Relaxed surfaces of Rh2SbTe3 (Pc)

Miller indices refer to the conventional cell with roughly a = 6.5 Å, b = 6.5 Å, c = 6.5 Å, beta = 90.8°. A slab's termination, or an adsorbate's site, needn't be the most stable one. Unless it was free, the lattice is the bulk crystal's, which may come from another functional.

A (010) slab with C added as an adsorbate (1 C, 8 Rh, 4 Sb and 12 Te atoms), relaxed in RPBE with the first 16 atoms held:
25
Lattice="6.5492 0 0 0.0105 6.5532 0 0 0 25.8859" pbc="T T F"
Te 4.221 5.731 5.931
Te 1.054 4.275 5.998
Rh 3.315 3.349 6.96
Rh 0.046 6.518 6.966
Te 5.787 2.458 7.47
Sb 2.49 0.836 7.561
Sb 2.353 4.103 9.245
Te 5.633 5.681 9.233
Rh 6.479 3.25 10.03
Rh 3.21 6.496 10.05
Te 0.769 0.784 10.893
Te 4.024 2.405 10.859
Te 0.775 4.061 12.493
Te 4.029 5.681 12.527
Rh 3.205 3.219 13.336
Rh 6.484 6.526 13.356
Sb 2.348 0.823 14.122
Te 5.611 2.403 14.231
Sb 2.5 4.027 15.812
Te 5.792 5.766 15.893
Rh 3.393 0.25 16.412
Rh 6.531 3.321 16.465
C 3.181 2.23 16.964
Te 1.262 1.33 17.638
Te 4.759 2.426 18.327

A (010) slab with C added as an adsorbate (1 C, 8 Rh, 4 Sb and 12 Te atoms), relaxed in RPBE with the first 16 atoms held:
25
Lattice="6.5492 0 0 0.0105 6.5532 0 0 0 25.8859" pbc="T T F"
Te 4.221 5.731 5.931
Te 1.054 4.275 5.998
Rh 3.315 3.349 6.96
Rh 0.046 6.518 6.966
Te 5.787 2.458 7.47
Sb 2.49 0.836 7.561
Sb 2.353 4.103 9.245
Te 5.633 5.681 9.233
Rh 6.479 3.25 10.03
Rh 3.21 6.496 10.05
Te 0.769 0.784 10.893
Te 4.024 2.405 10.859
Te 0.775 4.061 12.493
Te 4.029 5.681 12.527
Rh 3.205 3.219 13.336
Rh 6.484 6.526 13.356
Sb 2.349 0.814 14.15
Te 5.615 2.415 14.232
Sb 2.362 4.136 15.695
Te 5.76 5.835 15.889
Rh 6.541 3.344 16.484
Rh 3.255 6.541 16.461
C 3.297 1.5 17.59
Te 1.165 1.321 17.824
Te 4.282 3.33 17.858

A (010) slab with C added as an adsorbate (1 C, 8 Rh, 4 Sb and 12 Te atoms), relaxed in RPBE with the first 16 atoms held:
25
Lattice="6.5492 0 0 0.0105 6.5532 0 0 0 25.8859" pbc="T T F"
Te 4.221 5.731 5.931
Te 1.054 4.275 5.998
Rh 3.315 3.349 6.96
Rh 0.046 6.518 6.966
Te 5.787 2.458 7.47
Sb 2.49 0.836 7.561
Sb 2.353 4.103 9.245
Te 5.633 5.681 9.233
Rh 6.479 3.25 10.03
Rh 3.21 6.496 10.05
Te 0.769 0.784 10.893
Te 4.024 2.405 10.859
Te 0.775 4.061 12.493
Te 4.029 5.681 12.527
Rh 3.205 3.219 13.336
Rh 6.484 6.526 13.356
Te 5.619 2.402 14.14
Sb 2.349 0.827 14.153
Sb 2.591 4.137 15.836
Te 5.74 5.825 15.884
Rh 3.293 0.095 16.481
Rh 0.102 3.343 16.885
Te 1.033 0.777 17.58
Te 4.118 2.436 17.601
C 0.613 4.086 18.309

A (010) slab (8 Rh, 4 Sb and 12 Te atoms), relaxed in RPBE with the first 16 atoms held:
24
Lattice="6.5492 0 0 0.0105 6.5532 0 0 0 25.8859" pbc="T T F"
Te 4.221 5.731 5.931
Te 1.054 4.275 5.998
Rh 3.315 3.349 6.96
Rh 0.046 6.518 6.966
Te 5.787 2.458 7.47
Sb 2.49 0.836 7.561
Sb 2.353 4.103 9.245
Te 5.633 5.681 9.233
Rh 6.479 3.25 10.03
Rh 3.21 6.496 10.05
Te 0.769 0.784 10.893
Te 4.024 2.405 10.859
Te 0.775 4.061 12.493
Te 4.029 5.681 12.527
Rh 3.205 3.219 13.336
Rh 6.484 6.526 13.356
Sb 2.348 0.826 14.14
Te 5.627 2.406 14.155
Sb 2.496 4.119 15.825
Te 5.798 5.739 15.915
Rh 3.315 0.076 16.423
Rh 0.046 3.246 16.419
Te 1.057 1.007 17.387
Te 4.22 2.457 17.451

A (010) slab with CH3 added as an adsorbate (1 C, 3 H, 8 Rh, 4 Sb and 12 Te atoms), relaxed in RPBE with the first 16 atoms held:
28
Lattice="6.5492 0 0 0.0105 6.5532 0 0 0 25.8859" pbc="T T F"
Te 4.221 5.731 5.931
Te 1.054 4.275 5.998
Rh 3.315 3.349 6.96
Rh 0.046 6.518 6.966
Te 5.787 2.458 7.47
Sb 2.49 0.836 7.561
Sb 2.353 4.103 9.245
Te 5.633 5.681 9.233
Rh 6.479 3.25 10.03
Rh 3.21 6.496 10.05
Te 0.769 0.784 10.893
Te 4.024 2.405 10.859
Te 0.775 4.061 12.493
Te 4.029 5.681 12.527
Rh 3.205 3.219 13.336
Rh 6.484 6.526 13.356
Sb 2.342 0.826 14.126
Te 5.648 2.418 14.16
Sb 2.465 4.1 15.812
Te 5.744 5.745 15.886
Rh 3.266 0.067 16.418
Rh 0.013 3.272 16.568
Te 0.98 0.927 17.378
Te 4.131 2.438 17.483
C 0.393 3.943 18.592
H 1.415 4.324 18.705
H 6.228 4.739 18.834
H 0.246 3.118 19.3

A (010) slab with CH3 added as an adsorbate (1 C, 3 H, 8 Rh, 4 Sb and 12 Te atoms), relaxed in RPBE with the first 16 atoms held:
28
Lattice="6.5492 0 0 0.0105 6.5532 0 0 0 25.8859" pbc="T T F"
Te 4.221 5.731 5.931
Te 1.054 4.275 5.998
Rh 3.315 3.349 6.96
Rh 0.046 6.518 6.966
Te 5.787 2.458 7.47
Sb 2.49 0.836 7.561
Sb 2.353 4.103 9.245
Te 5.633 5.681 9.233
Rh 6.479 3.25 10.03
Rh 3.21 6.496 10.05
Te 0.769 0.784 10.893
Te 4.024 2.405 10.859
Te 0.775 4.061 12.493
Te 4.029 5.681 12.527
Rh 3.205 3.219 13.336
Rh 6.484 6.526 13.356
Te 5.633 2.395 14.128
Sb 2.348 0.82 14.151
Sb 2.444 4.151 15.805
Te 5.767 5.735 15.921
Rh 0.058 3.265 16.442
Rh 3.274 0.053 16.486
Te 0.997 0.979 17.434
Te 4.24 2.424 17.369
C 3.729 3.043 19.426
H 2.64 3.043 19.535
H 4.145 4.048 19.563
H 4.201 2.323 20.104
